Relaxed structures from a DFT study of Cr on W's site beside an adatom of H in free-standing monolayer 2H-WSe2

They can include metastable forms and reference structures, such as a clean host or a free molecule. Learned potentials proposed many of the starting structures, and made any amorphous part.

A slab (CrHSe72W35, charge -2, net moment 3 μB), relaxed in r2SCAN+rVV10:
109
Lattice="19.7951 0 0 -9.8975 17.143 0 0 0 19" pbc="T T F"
Se 3.3 1.904 7.241
Se -0.019 2.011 7.2
Se 1.653 4.814 7.235
Se -8.164 16.12 7.2
Se -4.901 16.166 7.235
Se 6.608 1.899 7.259
Se 9.905 1.9 7.281
Se 13.197 1.895 7.309
Se 16.474 1.88 7.32
Se -1.665 4.791 7.268
Se 4.949 4.772 7.259
Se 8.251 4.763 7.276
Se 11.55 4.758 7.29
Se 14.843 4.757 7.3
Se -3.303 7.625 7.285
Se -0.003 7.638 7.274
Se 3.301 7.64 7.271
Se 6.599 7.626 7.282
Se 9.896 7.622 7.291
Se 13.196 7.618 7.292
Se -4.945 10.469 7.285
Se -1.645 10.478 7.281
Se 1.654 10.487 7.283
Se 4.949 10.487 7.294
Se 8.24 10.48 7.309
Se 11.542 10.475 7.301
Se -6.581 13.304 7.268
Se -3.283 13.32 7.274
Se 0.012 13.33 7.283
Se 3.315 13.341 7.316
Se 6.603 13.348 7.322
Se 9.866 13.325 7.321
Se -1.63 16.18 7.27
Se 1.66 16.184 7.294
Se 4.964 16.185 7.321
Se 8.358 16.253 7.567
Cr 0.365 0.209 8.76
W 1.654 2.922 8.885
W 4.947 2.855 8.907
W 8.246 2.852 8.933
W 18.089 2.909 8.937
W 0.005 5.73 8.928
W 3.295 5.731 8.923
W 6.594 5.713 8.934
W 9.896 5.712 8.948
W -1.65 8.579 8.946
W 1.65 8.581 8.941
W 4.945 8.572 8.947
W -3.292 11.423 8.946
W 0.002 11.429 8.949
W 11.563 14.21 8.938
W -4.932 14.281 8.928
W -1.64 14.279 8.941
W -6.539 17.112 8.885
W -3.286 17.129 8.923
W 0 17.138 8.946
W 16.398 0.024 9.044
W 11.539 2.855 8.956
W 14.84 2.859 8.974
W -3.294 5.73 8.953
W 13.193 5.716 8.956
W -4.946 8.573 8.954
W 8.243 8.564 8.957
W 11.548 8.566 8.957
W -6.581 11.425 8.953
W 3.294 11.423 8.962
W 6.578 11.428 8.976
W 9.896 11.421 8.975
W 8.223 14.188 9.045
W 1.643 14.283 8.962
W 4.952 14.287 8.998
W 3.29 17.124 8.975
Se 0.002 1.901 10.52
Se 3.282 1.894 10.54
Se -8.249 16.193 10.522
Se 6.584 1.9 10.582
Se 9.883 1.902 10.609
Se 13.179 1.906 10.629
Se -1.637 4.784 10.612
Se 1.652 4.769 10.59
Se 4.938 4.75 10.582
Se 8.237 4.755 10.6
Se 11.541 4.761 10.616
Se 14.845 4.777 10.622
Se -3.294 7.627 10.617
Se 0.003 7.622 10.601
Se 3.294 7.615 10.602
Se 6.589 7.606 10.609
Se 9.895 7.612 10.617
Se 13.199 7.619 10.619
Se -4.939 10.476 10.618
Se -1.647 10.477 10.613
Se 1.642 10.471 10.618
Se 4.934 10.458 10.627
Se 8.241 10.459 10.63
Se 11.56 10.466 10.623
Se -6.572 13.332 10.612
Se -3.294 13.333 10.602
Se -0.007 13.328 10.618
Se 3.281 13.322 10.633
Se -4.94 16.188 10.59
Se -1.654 16.186 10.602
Se 1.627 16.186 10.626
Se 16.493 1.952 10.652
Se 6.56 13.282 10.687
Se 9.938 13.305 10.653
Se 4.885 16.181 10.687
Se 8.209 16.167 10.733
H 7.303 15.641 11.8

A slab (CrHSe72W35, charge -2, net moment 3 μB), relaxed in r2SCAN+rVV10:
109
Lattice="19.7951 0 0 -9.8975 17.143 0 0 0 19" pbc="T T F"
Se 3.302 1.906 7.693
Se 6.61 1.901 7.706
Se 9.908 1.901 7.729
Se -0.015 2.006 7.664
Se -1.666 4.785 7.722
Se 1.654 4.812 7.686
Se 4.952 4.773 7.706
Se 8.254 4.765 7.723
Se 11.552 4.758 7.739
Se -3.304 7.622 7.733
Se -0.004 7.635 7.722
Se 3.301 7.64 7.717
Se 6.601 7.629 7.729
Se 9.897 7.624 7.739
Se 13.196 7.618 7.742
Se -4.947 10.469 7.733
Se -1.646 10.477 7.727
Se 1.653 10.487 7.729
Se 4.949 10.488 7.743
Se -6.586 13.307 7.722
Se -3.286 13.32 7.722
Se 0.011 13.33 7.729
Se -8.167 16.126 7.664
Se -4.902 16.168 7.686
Se -1.629 16.181 7.717
Se 1.661 16.184 7.743
Se 13.203 1.892 7.764
Se 16.48 1.868 7.787
Se 14.845 4.752 7.752
Se 8.241 10.486 7.764
Se 11.539 10.48 7.752
Se 3.316 13.342 7.771
Se 9.858 13.337 7.787
Se 6.601 13.351 7.782
Se 4.966 16.183 7.782
Se 8.359 16.254 8.05
Cr 0.368 0.212 9.225
W 1.66 2.924 9.34
W -6.534 17.118 9.34
W 4.951 2.858 9.357
W 8.249 2.854 9.38
W 11.541 2.855 9.406
W 14.844 2.859 9.431
W 18.093 2.909 9.399
W -3.295 5.729 9.404
W 0.005 5.729 9.379
W 3.297 5.733 9.37
W 6.597 5.716 9.38
W 9.897 5.713 9.396
W 13.194 5.716 9.406
W -4.946 8.573 9.402
W -1.651 8.578 9.392
W 1.649 8.581 9.387
W 4.945 8.573 9.393
W 8.244 8.566 9.406
W 11.548 8.568 9.406
W -6.582 11.424 9.404
W -3.293 11.422 9.392
W 0 11.428 9.395
W 3.291 11.419 9.411
W 6.572 11.428 9.43
W 9.898 11.425 9.431
W 11.567 14.214 9.399
W -4.933 14.281 9.378
W -1.641 14.279 9.387
W 1.638 14.283 9.411
W -3.283 17.131 9.37
W 0 17.138 9.394
W 3.287 17.12 9.43
W 16.393 0.016 9.518
W 8.211 14.187 9.518
W 4.949 14.285 9.46
Se 0.009 1.933 10.991
Se 3.292 1.9 10.995
Se 6.589 1.901 11.03
Se 1.657 4.776 11.04
Se 4.942 4.754 11.03
Se 8.239 4.756 11.047
Se 0.003 7.624 11.049
Se 3.294 7.617 11.049
Se -3.293 13.332 11.049
Se -8.218 16.183 10.99
Se -4.932 16.189 11.04
Se -1.653 16.186 11.049
Se 9.884 1.902 11.056
Se 13.178 1.906 11.081
Se 16.493 1.95 11.113
Se -1.638 4.791 11.066
Se 11.541 4.762 11.065
Se 14.845 4.779 11.075
Se -3.294 7.628 11.066
Se 6.59 7.607 11.056
Se 9.895 7.613 11.065
Se 13.199 7.62 11.068
Se -4.938 10.475 11.066
Se -1.648 10.476 11.059
Se 1.638 10.469 11.065
Se 4.929 10.453 11.077
Se 8.24 10.459 11.081
Se 11.561 10.466 11.075
Se -6.567 13.328 11.067
Se -0.011 13.326 11.065
Se 3.272 13.317 11.084
Se 9.936 13.307 11.113
Se 1.62 16.184 11.077
H 9.296 16.79 11.091
Se 6.543 13.265 11.156
Se 4.863 16.176 11.156
Se 8.006 16.049 11.336

A slab (CrHSe72W35, charge -2, net moment 5 μB), relaxed in r2SCAN+rVV10:
109
Lattice="19.7951 0 0 -9.8975 17.143 0 0 0 19" pbc="T T F"
Se 3.315 1.911 7.21
Se 6.618 1.901 7.244
Se -0.014 2.035 7.186
Se 1.658 4.828 7.214
Se 4.954 4.776 7.243
Se -1.667 4.867 7.173
Se -8.145 16.1 7.153
Se -4.9 16.169 7.221
Se 9.914 1.897 7.269
Se 13.216 1.881 7.3
Se 11.561 4.749 7.283
Se 14.856 4.739 7.283
Se 8.259 4.761 7.262
Se -3.311 7.637 7.272
Se 3.303 7.646 7.25
Se 6.602 7.625 7.269
Se 9.9 7.617 7.278
Se 13.198 7.611 7.277
Se 0 7.654 7.255
Se -4.952 10.473 7.269
Se -1.651 10.485 7.263
Se 1.646 10.491 7.268
Se 4.943 10.481 7.282
Se 8.236 10.477 7.301
Se 11.538 10.471 7.289
Se -6.586 13.3 7.256
Se -3.289 13.322 7.261
Se 0.005 13.331 7.271
Se 3.301 13.328 7.312
Se 6.585 13.338 7.324
Se 9.855 13.327 7.316
Se 4.911 16.144 7.279
Se -1.632 16.18 7.257
Se 1.65 16.18 7.293
Se 16.538 1.828 7.37
Se 8.345 16.259 7.631
Cr 0.436 0.204 8.724
W 11.553 2.841 8.946
W 1.677 2.927 8.856
W 4.953 2.857 8.889
W 8.255 2.853 8.921
W -1.637 3.075 8.899
W -3.279 5.729 8.931
W -0.016 5.739 8.902
W 3.296 5.742 8.904
W 6.6 5.711 8.919
W 9.901 5.708 8.935
W 13.21 5.71 8.942
W -4.954 8.578 8.939
W -1.651 8.589 8.927
W 1.653 8.587 8.924
W 4.943 8.568 8.933
W 8.246 8.559 8.945
W 11.551 8.558 8.944
W -6.586 11.422 8.941
W -3.298 11.424 8.932
W -0.007 11.43 8.937
W 11.56 14.212 8.924
W -4.938 14.282 8.913
W -1.646 14.281 8.929
W -6.543 17.127 8.862
W -3.285 17.133 8.908
W -0.01 17.138 8.937
W 14.851 2.849 8.961
W 3.285 11.411 8.954
W 6.566 11.416 8.969
W 9.894 11.417 8.965
W 1.632 14.274 8.956
W 4.925 14.279 9.003
W 3.288 17.114 8.975
W 8.207 14.165 9.055
W 6.412 17.021 9.051
Se -0.016 1.903 10.452
Se 3.288 1.901 10.524
Se -8.244 16.192 10.512
Se 6.587 1.903 10.566
Se 9.888 1.901 10.6
Se 13.2 1.902 10.623
Se 16.565 1.911 10.575
Se -1.633 4.846 10.648
Se 1.65 4.776 10.561
Se 4.938 4.753 10.563
Se 8.242 4.753 10.588
Se 11.552 4.755 10.599
Se 14.864 4.764 10.607
Se -3.298 7.633 10.594
Se 0.004 7.63 10.579
Se 3.292 7.615 10.59
Se 6.59 7.601 10.595
Se 9.899 7.606 10.605
Se 13.203 7.611 10.607
Se 4.925 10.444 10.62
Se -4.943 10.477 10.606
Se -1.655 10.478 10.601
Se 1.63 10.467 10.608
Se 8.239 10.452 10.619
Se 11.559 10.459 10.61
Se -6.576 13.332 10.598
Se -3.302 13.334 10.588
Se -0.021 13.325 10.61
Se 3.26 13.301 10.631
Se 9.942 13.297 10.648
Se -4.946 16.195 10.569
Se -1.664 16.187 10.593
Se 1.608 16.182 10.618
Se 6.538 13.256 10.69
Se 4.821 16.14 10.741
Se 8.178 16.125 10.743
H 7.322 15.596 11.847

A slab (CrHSe72W35, charge -2, net moment 5 μB), relaxed in r2SCAN+rVV10:
109
Lattice="19.7951 0 0 -9.8975 17.143 0 0 0 19" pbc="T T F"
Se -1.666 4.864 7.634
Se -8.15 16.107 7.627
Se 3.318 1.913 7.672
Se 6.62 1.904 7.701
Se 9.918 1.899 7.727
Se -0.011 2.029 7.659
Se 11.565 4.749 7.743
Se 14.861 4.733 7.748
Se 1.66 4.829 7.671
Se 4.958 4.779 7.698
Se 8.264 4.763 7.718
Se -3.312 7.636 7.73
Se 3.304 7.648 7.704
Se 6.606 7.629 7.725
Se 9.903 7.62 7.737
Se 13.199 7.61 7.738
Se -0.002 7.655 7.711
Se -4.955 10.475 7.729
Se -1.655 10.486 7.719
Se 1.644 10.492 7.723
Se 4.944 10.485 7.74
Se -6.593 13.306 7.722
Se -3.295 13.324 7.72
Se 0.001 13.331 7.727
Se 4.912 16.141 7.749
Se -4.903 16.173 7.683
Se -1.634 16.182 7.713
Se 16.543 1.814 7.845
Se 13.222 1.88 7.764
Se 8.238 10.485 7.765
Se 11.536 10.477 7.753
Se 3.3 13.328 7.774
Se 6.584 13.345 7.795
Se 9.846 13.34 7.795
Se 1.649 16.18 7.75
Se 8.346 16.259 8.119
Cr 0.439 0.207 9.205
W 1.686 2.934 9.318
W 4.957 2.861 9.346
W -6.54 17.133 9.328
W 11.557 2.842 9.407
W 14.858 2.843 9.43
W 8.258 2.856 9.377
W -1.635 3.077 9.365
W -3.277 5.729 9.392
W -0.014 5.742 9.36
W 3.3 5.746 9.358
W 6.604 5.714 9.374
W 9.904 5.709 9.393
W 13.214 5.708 9.404
W -4.953 8.579 9.398
W -1.653 8.59 9.384
W 1.652 8.588 9.378
W 4.944 8.569 9.388
W 8.248 8.562 9.404
W 11.552 8.561 9.405
W -6.587 11.424 9.404
W -3.301 11.425 9.39
W -0.01 11.43 9.392
W 3.281 11.408 9.411
W 6.562 11.416 9.432
W 9.895 11.422 9.433
W 11.562 14.219 9.398
W -4.94 14.285 9.375
W -1.649 14.283 9.386
W 1.626 14.273 9.414
W -3.283 17.136 9.366
W -0.012 17.139 9.394
W 3.282 17.112 9.437
W 8.195 14.168 9.54
W 4.917 14.275 9.473
W 6.409 17.009 9.532
Se -0.001 1.939 10.932
Se 3.297 1.91 10.988
Se 6.592 1.907 11.024
Se 16.578 1.9 11.046
Se 1.657 4.786 11.02
Se 4.942 4.758 11.018
Se 8.245 4.755 11.044
Se 0.005 7.633 11.034
Se 3.292 7.618 11.044
Se -3.303 13.335 11.046
Se -8.223 16.189 10.993
Se -4.94 16.198 11.03
Se -1.664 16.188 11.05
Se 9.889 1.902 11.057
Se 13.2 1.901 11.087
Se 11.554 4.756 11.06
Se 14.868 4.762 11.07
Se -1.63 4.852 11.109
Se -3.297 7.635 11.053
Se 6.592 7.603 11.051
Se 9.9 7.607 11.064
Se 13.205 7.612 11.067
Se 4.92 10.441 11.078
Se -4.943 10.478 11.066
Se -1.656 10.479 11.057
Se 1.626 10.465 11.063
Se 8.238 10.452 11.081
Se 11.56 10.46 11.074
Se -6.573 13.331 11.064
Se -0.026 13.324 11.066
Se 3.247 13.295 11.092
Se 9.938 13.301 11.119
Se 1.601 16.18 11.077
H 9.196 16.806 11.059
Se 6.518 13.239 11.168
Se 4.795 16.134 11.214
Se 7.971 15.995 11.373

A slab (CrHSe72W35, charge -2, net moment 3 μB), relaxed in HSE06:
109
Lattice="19.7233 0 0 -9.8616 17.0809 0 0 0 19" pbc="T T F"
Se 3.29 1.899 7.7
Se 6.587 1.894 7.708
Se 9.872 1.895 7.729
Se -0.017 2.009 7.668
Se 8.224 4.748 7.723
Se 11.511 4.742 7.739
Se -1.66 4.769 7.727
Se 1.649 4.798 7.689
Se 4.934 4.757 7.708
Se -3.291 7.597 7.734
Se -0.004 7.608 7.723
Se 3.29 7.614 7.718
Se 6.578 7.602 7.728
Se 9.862 7.597 7.739
Se 13.149 7.591 7.742
Se -4.928 10.432 7.734
Se -1.64 10.44 7.727
Se 1.648 10.45 7.729
Se 4.932 10.451 7.743
Se -6.562 13.258 7.727
Se -3.274 13.273 7.724
Se 0.012 13.283 7.729
Se -8.13 16.062 7.669
Se -4.881 16.109 7.689
Se -1.622 16.123 7.718
Se 1.655 16.126 7.743
Se 13.155 1.887 7.765
Se 16.418 1.864 7.792
Se 14.792 4.737 7.753
Se 8.212 10.448 7.765
Se 11.499 10.442 7.754
Se 3.307 13.296 7.772
Se 6.58 13.303 7.786
Se 9.824 13.286 7.793
Se 4.95 16.127 7.786
Se 8.32 16.19 8.04
Cr 0.359 0.207 9.224
W 1.66 2.921 9.343
W -6.502 17.057 9.343
W 4.936 2.849 9.356
W 8.22 2.845 9.377
W 11.498 2.846 9.402
W 14.787 2.852 9.43
W 18.023 2.901 9.402
W -3.284 5.713 9.403
W 0.006 5.711 9.378
W 3.287 5.715 9.369
W 6.574 5.696 9.377
W 9.862 5.693 9.392
W 13.146 5.697 9.403
W -4.927 8.543 9.399
W -1.645 8.549 9.39
W 4.928 8.543 9.39
W 8.214 8.534 9.402
W 11.507 8.536 9.403
W 1.644 8.551 9.384
W -6.556 11.38 9.403
W -3.28 11.382 9.39
W 0.001 11.388 9.391
W 3.281 11.379 9.407
W 6.549 11.384 9.427
W 9.863 11.379 9.43
W -4.912 14.23 9.379
W -1.634 14.228 9.384
W 1.634 14.232 9.408
W 11.524 14.158 9.402
W -3.268 17.069 9.369
W 0.001 17.077 9.39
W 3.272 17.06 9.427
W 16.334 0.02 9.519
W 8.184 14.135 9.519
W 4.932 14.234 9.459
Se 0.012 1.933 10.992
Se 3.282 1.895 10.992
Se 6.567 1.896 11.025
Se 9.848 1.897 11.05
Se 4.926 4.739 11.025
Se 8.21 4.74 11.04
Se 1.653 4.765 11.038
Se 0.003 7.599 11.044
Se 3.283 7.592 11.043
Se 6.567 7.58 11.05
Se -3.279 13.284 11.044
Se -8.181 16.124 10.992
Se -4.908 16.13 11.039
Se -1.645 16.128 11.043
Se 13.128 1.901 11.075
Se 16.428 1.949 11.111
Se 11.499 4.746 11.058
Se -1.633 4.777 11.062
Se 14.79 4.765 11.07
Se -3.282 7.604 11.061
Se 9.86 7.585 11.058
Se 13.152 7.593 11.061
Se -4.917 10.436 11.061
Se -1.64 10.44 11.053
Se 1.633 10.433 11.058
Se 4.911 10.415 11.071
Se 8.21 10.418 11.075
Se 11.522 10.425 11.07
Se -6.541 13.278 11.063
Se -0.01 13.279 11.058
Se 3.261 13.27 11.078
Se 9.902 13.252 11.111
Se 1.614 16.126 11.071
Se 6.519 13.213 11.15
Se 4.842 16.12 11.15
H 9.26 16.729 11.168
Se 7.967 15.986 11.332

A slab (CrHSe72W35, charge -2, net moment 5 μB), relaxed in HSE06:
109
Lattice="19.7233 0 0 -9.8616 17.0809 0 0 0 19" pbc="T T F"
Se 3.306 1.906 7.218
Se 6.596 1.895 7.249
Se -0.008 2.042 7.189
Se 1.656 4.82 7.218
Se 4.939 4.761 7.248
Se -1.659 4.861 7.18
Se -8.109 16.037 7.158
Se -4.879 16.111 7.226
Se 9.879 1.891 7.274
Se 13.169 1.874 7.304
Se 8.231 4.744 7.266
Se 11.52 4.732 7.287
Se 14.804 4.725 7.287
Se -3.298 7.615 7.274
Se 0.002 7.634 7.258
Se 3.293 7.621 7.255
Se 6.58 7.597 7.273
Se 9.865 7.588 7.282
Se 13.151 7.584 7.28
Se -4.932 10.436 7.273
Se 4.925 10.443 7.286
Se 8.206 10.437 7.305
Se 11.499 10.431 7.293
Se -1.645 10.451 7.267
Se 1.641 10.455 7.273
Se -6.56 13.251 7.261
Se -3.276 13.275 7.265
Se 0.004 13.284 7.276
Se 3.287 13.278 7.315
Se 6.56 13.286 7.328
Se 9.82 13.273 7.321
Se -1.626 16.122 7.262
Se 1.641 16.121 7.297
Se 4.887 16.082 7.283
Se 16.48 1.819 7.378
Se 8.308 16.195 7.628
Cr 0.43 0.208 8.725
W 4.938 2.849 8.89
W 8.227 2.843 8.922
W 11.512 2.832 8.947
W 1.678 2.929 8.858
W -1.627 3.073 8.899
W -3.271 5.718 8.931
W -0.01 5.731 8.902
W 3.288 5.726 8.905
W 6.578 5.691 8.92
W 9.867 5.687 8.936
W 13.164 5.69 8.942
W -4.935 8.549 8.939
W 4.927 8.538 8.934
W 8.217 8.527 8.946
W 11.51 8.526 8.944
W -1.644 8.562 8.928
W 1.648 8.559 8.925
W -6.559 11.379 8.942
W -3.286 11.384 8.933
W -0.007 11.391 8.938
W -4.918 14.231 8.915
W -1.641 14.23 8.931
W 11.521 14.154 8.926
W -6.511 17.066 8.865
W -3.271 17.071 8.91
W -0.01 17.077 8.939
W 14.797 2.842 8.961
W 3.273 11.369 8.955
W 6.542 11.37 8.97
W 9.86 11.37 8.966
W 1.625 14.222 8.958
W 4.902 14.222 9.003
W 3.271 17.051 8.976
W 8.177 14.107 9.054
W 6.38 16.955 9.051
Se -0.01 1.911 10.454
Se 3.278 1.897 10.52
Se -8.206 16.13 10.513
Se 6.566 1.897 10.565
Se 9.854 1.896 10.598
Se 13.153 1.896 10.619
Se 16.509 1.907 10.567
Se 4.923 4.738 10.561
Se 8.215 4.737 10.586
Se 11.512 4.739 10.597
Se 14.812 4.749 10.603
Se -1.626 4.838 10.641
Se 1.647 4.768 10.56
Se -3.286 7.611 10.592
Se 0.006 7.609 10.578
Se 3.282 7.591 10.587
Se 6.568 7.574 10.593
Se 9.864 7.578 10.602
Se 13.157 7.584 10.604
Se -4.924 10.44 10.604
Se -1.648 10.443 10.599
Se 1.625 10.431 10.605
Se 4.907 10.406 10.618
Se 8.21 10.412 10.616
Se 11.52 10.419 10.608
Se 9.909 13.243 10.643
Se -6.551 13.282 10.595
Se -3.29 13.287 10.587
Se -0.021 13.278 10.608
Se 3.246 13.251 10.63
Se -4.925 16.136 10.568
Se -1.656 16.129 10.591
Se 1.601 16.123 10.617
Se 6.513 13.205 10.685
Se 4.799 16.076 10.738
Se 8.145 16.061 10.727
H 7.305 15.539 11.842

A slab (CrHSe72W35, net moment 1 μB), relaxed in r2SCAN+rVV10:
109
Lattice="19.7951 0 0 -9.8975 17.143 0 0 0 19" pbc="T T F"
Se 3.3 1.889 7.837
Se 6.597 1.9 7.834
Se 9.885 1.906 7.834
Se 13.164 1.913 7.834
Se 16.411 1.954 7.792
Se -1.657 4.75 7.824
Se 1.639 4.747 7.831
Se 4.941 4.756 7.838
Se 8.238 4.765 7.836
Se 11.531 4.772 7.834
Se 14.823 4.786 7.834
Se -3.298 7.613 7.835
Se 0.001 7.606 7.839
Se 3.298 7.613 7.836
Se 6.594 7.622 7.835
Se 9.89 7.627 7.836
Se 13.189 7.629 7.834
Se -4.937 10.468 7.834
Se -1.639 10.467 7.835
Se 1.657 10.472 7.835
Se 4.954 10.48 7.836
Se 8.249 10.486 7.838
Se 11.551 10.48 7.834
Se -6.569 13.315 7.831
Se -3.28 13.322 7.834
Se 0.013 13.328 7.835
Se 3.31 13.339 7.839
Se 9.911 13.341 7.837
Se 6.606 13.35 7.831
Se -8.206 16.166 7.842
Se -4.919 16.175 7.831
Se -1.637 16.184 7.834
Se 1.655 16.193 7.835
Se 4.956 16.203 7.824
Se -0.002 1.837 7.889
Se 8.305 16.227 7.888
W 9.902 0.001 9.5
W 13.199 0.006 9.5
W 16.453 0.063 9.5
H 18 1.036 9.5
W 4.947 2.847 9.501
W 1.66 2.855 9.5
W 8.239 2.858 9.501
W 11.525 2.867 9.5
W 14.799 2.885 9.5
W 18.069 2.863 9.5
W -0.01 5.693 9.5
W 3.288 5.706 9.5
W 6.59 5.717 9.501
W 9.886 5.721 9.501
W 13.177 5.729 9.5
W 16.492 5.71 9.5
W -4.947 8.567 9.501
W -1.648 8.563 9.501
W 1.652 8.566 9.5
W 4.947 8.572 9.5
W 8.242 8.577 9.501
W 11.542 8.579 9.501
W -6.585 11.418 9.501
W -3.286 11.419 9.501
W 0.01 11.423 9.5
W 3.306 11.429 9.5
W 6.6 11.443 9.5
W 9.906 11.435 9.5
W -8.208 14.265 9.5
W -4.925 14.272 9.501
W -1.635 14.279 9.5
W 1.657 14.289 9.5
W 4.962 14.305 9.5
W 8.255 14.278 9.5
Cr -9.733 17.048 9.5
W -6.561 17.119 9.501
W -3.283 17.137 9.501
Se -0.003 1.837 11.111
Se 8.305 16.227 11.111
Se 3.299 1.889 11.164
Se 6.597 1.9 11.167
Se 9.885 1.906 11.167
Se 13.164 1.913 11.166
Se 16.411 1.954 11.208
Se -1.657 4.75 11.176
Se 1.639 4.747 11.17
Se 4.941 4.756 11.163
Se 8.238 4.765 11.165
Se 11.531 4.771 11.167
Se 14.823 4.786 11.166
Se -3.298 7.613 11.166
Se 0.001 7.606 11.162
Se 3.298 7.613 11.165
Se 6.594 7.622 11.166
Se 9.89 7.627 11.165
Se 13.189 7.629 11.167
Se -4.937 10.468 11.167
Se -1.639 10.467 11.166
Se 1.657 10.472 11.165
Se 4.954 10.481 11.165
Se 8.249 10.486 11.163
Se 11.551 10.48 11.167
Se -6.57 13.316 11.171
Se -3.279 13.322 11.167
Se 0.013 13.328 11.166
Se 3.311 13.339 11.161
Se 9.911 13.341 11.164
Se 6.606 13.35 11.169
Se -8.206 16.167 11.159
Se -4.919 16.175 11.171
Se -1.636 16.184 11.167
Se 1.655 16.193 11.165
Se 4.956 16.203 11.176

A slab (CrHSe72W35, net moment 1 μB), relaxed in HSE06:
109
Lattice="19.7233 0 0 -9.8616 17.0809 0 0 0 19" pbc="T T F"
Se 3.284 1.883 7.846
Se 6.572 1.893 7.838
Se 9.848 1.9 7.837
Se 13.115 1.906 7.837
Se 16.35 1.947 7.798
Se -1.653 4.738 7.828
Se 1.633 4.738 7.833
Se 4.923 4.74 7.842
Se 8.207 4.748 7.84
Se 11.488 4.755 7.837
Se 14.768 4.77 7.838
Se -3.288 7.587 7.838
Se -0.001 7.581 7.843
Se 3.285 7.587 7.84
Se 6.569 7.594 7.839
Se 9.853 7.599 7.84
Se 13.14 7.602 7.838
Se -4.918 10.428 7.838
Se -1.633 10.43 7.838
Se 1.65 10.434 7.838
Se 4.933 10.441 7.839
Se 8.218 10.447 7.841
Se 11.508 10.442 7.838
Se -6.539 13.262 7.833
Se -3.266 13.272 7.837
Se 0.012 13.28 7.838
Se 3.295 13.29 7.842
Se 6.575 13.297 7.831
Se 9.874 13.295 7.845
Se -8.161 16.099 7.844
Se -4.893 16.113 7.833
Se -1.629 16.126 7.838
Se 1.646 16.134 7.837
Se 4.932 16.144 7.827
Se -0.005 1.843 7.89
Se 8.263 16.164 7.889
W 9.866 0.002 9.5
W 13.146 0.005 9.499
W 16.386 0.062 9.5
H 17.935 1.032 9.499
W 4.929 2.838 9.501
W 8.209 2.848 9.501
W 1.65 2.859 9.501
W 11.482 2.856 9.5
W 14.743 2.875 9.5
W 18.001 2.859 9.5
W -0.01 5.676 9.501
W 3.276 5.688 9.501
W 6.565 5.696 9.501
W 9.849 5.7 9.501
W 13.129 5.709 9.501
W 16.43 5.693 9.501
W -1.644 8.534 9.501
W 1.645 8.536 9.501
W 4.929 8.541 9.501
W 8.211 8.546 9.501
W 11.499 8.548 9.501
W 14.793 8.535 9.501
W -6.56 11.374 9.501
W -3.274 11.377 9.501
W 0.009 11.382 9.5
W 3.292 11.388 9.5
W 6.573 11.399 9.5
W 9.868 11.392 9.501
W -8.168 14.204 9.501
W -4.903 14.218 9.501
W -1.628 14.227 9.5
W 1.649 14.237 9.5
W 8.211 14.222 9.5
W 4.941 14.251 9.499
Cr -9.706 16.99 9.501
W -6.524 17.052 9.501
W -3.268 17.074 9.501
Se -0.006 1.842 11.112
Se 8.263 16.164 11.111
Se 3.284 1.883 11.157
Se 6.573 1.893 11.164
Se 9.848 1.9 11.163
Se 13.115 1.906 11.162
Se 16.35 1.947 11.202
Se -1.654 4.737 11.174
Se 1.633 4.738 11.17
Se 4.923 4.74 11.161
Se 8.207 4.748 11.162
Se 11.488 4.754 11.164
Se 14.768 4.769 11.163
Se -3.288 7.587 11.163
Se -0.001 7.581 11.159
Se 3.286 7.587 11.162
Se 6.569 7.594 11.163
Se 9.853 7.599 11.162
Se 13.14 7.602 11.164
Se -4.918 10.428 11.164
Se -1.633 10.43 11.163
Se 1.65 10.435 11.162
Se 4.933 10.442 11.161
Se 8.218 10.447 11.16
Se 11.508 10.442 11.164
Se -6.539 13.262 11.17
Se -3.265 13.272 11.164
Se 0.013 13.28 11.163
Se 3.295 13.291 11.157
Se 6.574 13.297 11.168
Se 9.873 13.295 11.156
Se -8.161 16.099 11.158
Se -4.893 16.113 11.17
Se -1.629 16.125 11.163
Se 1.647 16.134 11.162
Se 4.932 16.144 11.172
